Relaxed crystal structures

Li4NiCo3O8 (R-3m), relaxed in r2SCAN:
{"group": "R-3m", "cell": {"a": 5.64, "c": 13.988}, "sites": [["Li", "3a", 0, 0, 0], ["Li", "9e", 0.5, 0, 0], ["Ni", "3b", 0, 0, 0.5], ["Co", "9d", 0.5, 0, 0.5], ["O", "6c", 0, 0, 0.2395], ["O", "18h", 0.163, 0.837, 0.0932]]}

La2NiCoO6 (P21/c), relaxed in r2SCAN:
{"group": "P2_1/c", "cell": {"a": 7.675, "b": 5.439, "c": 5.361, "beta": 91.12}, "sites": [["La", "4e", 0.2504, 0.0005, 0.5019], ["Ni", "2a", 0, 0, 0], ["Co", "2b", 0.5, 0, 0], ["O", "4e", 0.0278, 0.2298, 0.7295], ["O", "4e", 0.2516, 0.5546, 0.4983], ["O", "4e", 0.4724, 0.2214, 0.2784]]}

Li3NiCo4O8 (R-3m), relaxed in r2SCAN:
{"group": "R-3m", "cell": {"a": 5.721, "c": 14.232}, "sites": [["Co", "3a", 0, 0, 0], ["Li", "9e", 0.5, 0, 0], ["Ni", "3b", 0, 0, 0.5], ["Co", "9d", 0.5, 0, 0.5], ["O", "6c", 0, 0, 0.2385], ["O", "18h", 0.1587, 0.8413, 0.0925]]}

NiCo2O2(BO3) (P2/m), relaxed in r2SCAN:
{"group": "P2/m", "cell": {"a": 10.381, "b": 2.936, "c": 5.305, "beta": 93.41}, "sites": [["Co", "1a", 0, 0, 0], ["Co", "1f", 0, 0.5, 0.5], ["Co", "1d", 0.5, 0, 0], ["Co", "1g", 0.5, 0, 0.5], ["Ni", "2n", 0.2737, 0.5, 0.2104], ["B", "2m", 0.2408, 0, 0.7128], ["O", "2n", 0.0873, 0.5, 0.1741], ["O", "2m", 0.1089, 0, 0.712], ["O", "2m", 0.3003, 0, 0.489], ["O", "2m", 0.3121, 0, 0.9424], ["O", "2n", 0.47, 0.5, 0.2276]]}

Ni2CoO2(BO3) (P2/m), relaxed in r2SCAN:
{"group": "P2/m", "cell": {"a": 10.309, "b": 2.927, "c": 5.298, "beta": 93.95}, "sites": [["Co", "1a", 0, 0, 0], ["Ni", "1f", 0, 0.5, 0.5], ["Co", "1d", 0.5, 0, 0], ["Ni", "1g", 0.5, 0, 0.5], ["Ni", "2n", 0.2749, 0.5, 0.2115], ["B", "2m", 0.2407, 0, 0.7112], ["O", "2n", 0.0881, 0.5, 0.175], ["O", "2m", 0.1073, 0, 0.7058], ["O", "2m", 0.3025, 0, 0.4904], ["O", "2m", 0.3112, 0, 0.943], ["O", "2n", 0.4723, 0.5, 0.2296]]}

Sr4NiCo2O9 (Cm), relaxed in r2SCAN:
{"group": "Cm", "cell": {"a": 12.198, "b": 5.544, "c": 7.657, "beta": 128.82}, "sites": [["Sr", "2a", 0, 0, 0], ["Sr", "2a", 0.0002, 0, 0.5024], ["Sr", "2a", 0.3085, 0, 0.5641], ["Sr", "2a", 0.3646, 0, 0.1183], ["Ni", "2a", 0.6694, 0, 0.2581], ["Co", "2a", 0.6601, 0, 0.9002], ["Co", "2a", 0.6694, 0, 0.5861], ["O", "2a", 0.511, 0, 0.572], ["O", "2a", 0.5163, 0, 0.9583], ["O", "2a", 0.8256, 0, 0.5757], ["O", "4b", 0.091, 0.2675, 0.3409], ["O", "4b", 0.2444, 0.2751, 0.1874], ["O", "4b", 0.2465, 0.2689, 0.8054]]}

Ca4NiCo2O9 (P1), relaxed in r2SCAN:
{"group": "P1", "cell": {"a": 6.454, "b": 5.321, "c": 7.54, "alpha": 90.71, "beta": 55.02, "gamma": 65.8}, "sites": [["Co", "1a", 0, 0, 0], ["Co", "1a", -0.0026, -0.0072, 0.3226], ["Ni", "1a", -0.0097, -0.0387, 0.6547], ["Ca", "1a", 0.7142, 0.6322, 0.6311], ["Ca", "1a", 0.6058, 0.6832, 0.16], ["Ca", "1a", 0.3679, 0.2945, 0.535], ["Ca", "1a", 0.2951, 0.3375, 0.0714], ["O", "1a", 0.3313, 0.8542, 0.0177], ["O", "1a", 0.2954, 0.8738, 0.6588], ["O", "1a", 0.8242, 0.3278, 0.2704], ["O", "1a", 0.7616, 0.249, 0.9288], ["O", "1a", 0.8533, 0.8289, 0.2282], ["O", "1a", 0.9166, 0.7069, 0.8098], ["O", "1a", 0.6653, 0.1216, 0.6496], ["O", "1a", 0.1759, 0.6614, 0.386], ["O", "1a", 0.1368, 0.1549, 0.4281]]}

NiCo3Fe2O8 (C2/m), relaxed in r2SCAN:
{"group": "C2/m", "cell": {"a": 10.086, "b": 5.76, "c": 5.708, "beta": 124.77}, "sites": [["Ni", "2d", 0, 0.5, 0.5], ["Co", "2b", 0, 0.5, 0], ["Co", "4e", 0.25, 0.25, 0], ["Fe", "4i", 0.885, 0, 0.6349], ["O", "4i", 0.2504, 0, 0.7758], ["O", "4i", 0.2545, 0, 0.2311], ["O", "8j", 0.0195, 0.259, 0.7711]]}

NiCo2SbO6 (R3), relaxed in r2SCAN:
{"group": "R3", "cell": {"a": 5.045, "c": 13.828}, "sites": [["Co", "3a", 0, 0, 0.355], ["Sb", "3a", 0, 0, 0.1499], ["Ni", "3a", 0, 0, 0.6384], ["Co", "3a", 0, 0, 0.8368], ["O", "9b", 0.3218, 0.02, 0.2405], ["O", "9b", 0.6974, 0.9903, 0.7485]]}

Sr4NiCo2O9 (Imm2), relaxed in r2SCAN:
{"group": "Imm2", "cell": {"a": 5.549, "b": 7.616, "c": 9.499}, "sites": [["Sr", "2a", 0, 0, 0], ["Sr", "2b", 0, 0.5, 0.0542], ["Sr", "4d", 0, 0.2514, 0.6912], ["Ni", "2a", 0, 0, 0.3503], ["Co", "4d", 0, 0.3423, 0.3593], ["O", "2b", 0, 0.5, 0.5193], ["O", "4c", 0.2626, 0, 0.78], ["O", "4d", 0, 0.1914, 0.205], ["O", "8e", 0.225, 0.1914, 0.4346]]}

Sr4NiCo2O9 (C2/m), relaxed in r2SCAN:
{"group": "C2/m", "cell": {"a": 5.325, "b": 28.776, "c": 5.325, "beta": 91.7}, "sites": [["Sr", "4g", 0, 0.2974, 0], ["Sr", "4g", 0, 0.429, 0], ["Sr", "4h", 0, 0.0709, 0.5], ["Sr", "4h", 0, 0.2024, 0.5], ["Ni", "2a", 0, 0, 0], ["Ni", "2d", 0, 0.5, 0.5], ["Co", "4g", 0, 0.1431, 0], ["Co", "4h", 0, 0.3564, 0.5], ["O", "4g", 0, 0.0615, 0], ["O", "4g", 0, 0.2107, 0], ["O", "4h", 0, 0.2888, 0.5], ["O", "4h", 0, 0.4386, 0.5], ["O", "4i", 0.2477, 0, 0.7476], ["O", "8j", 0.2351, 0.3624, 0.2635], ["O", "8j", 0.2369, 0.135, 0.238]]}
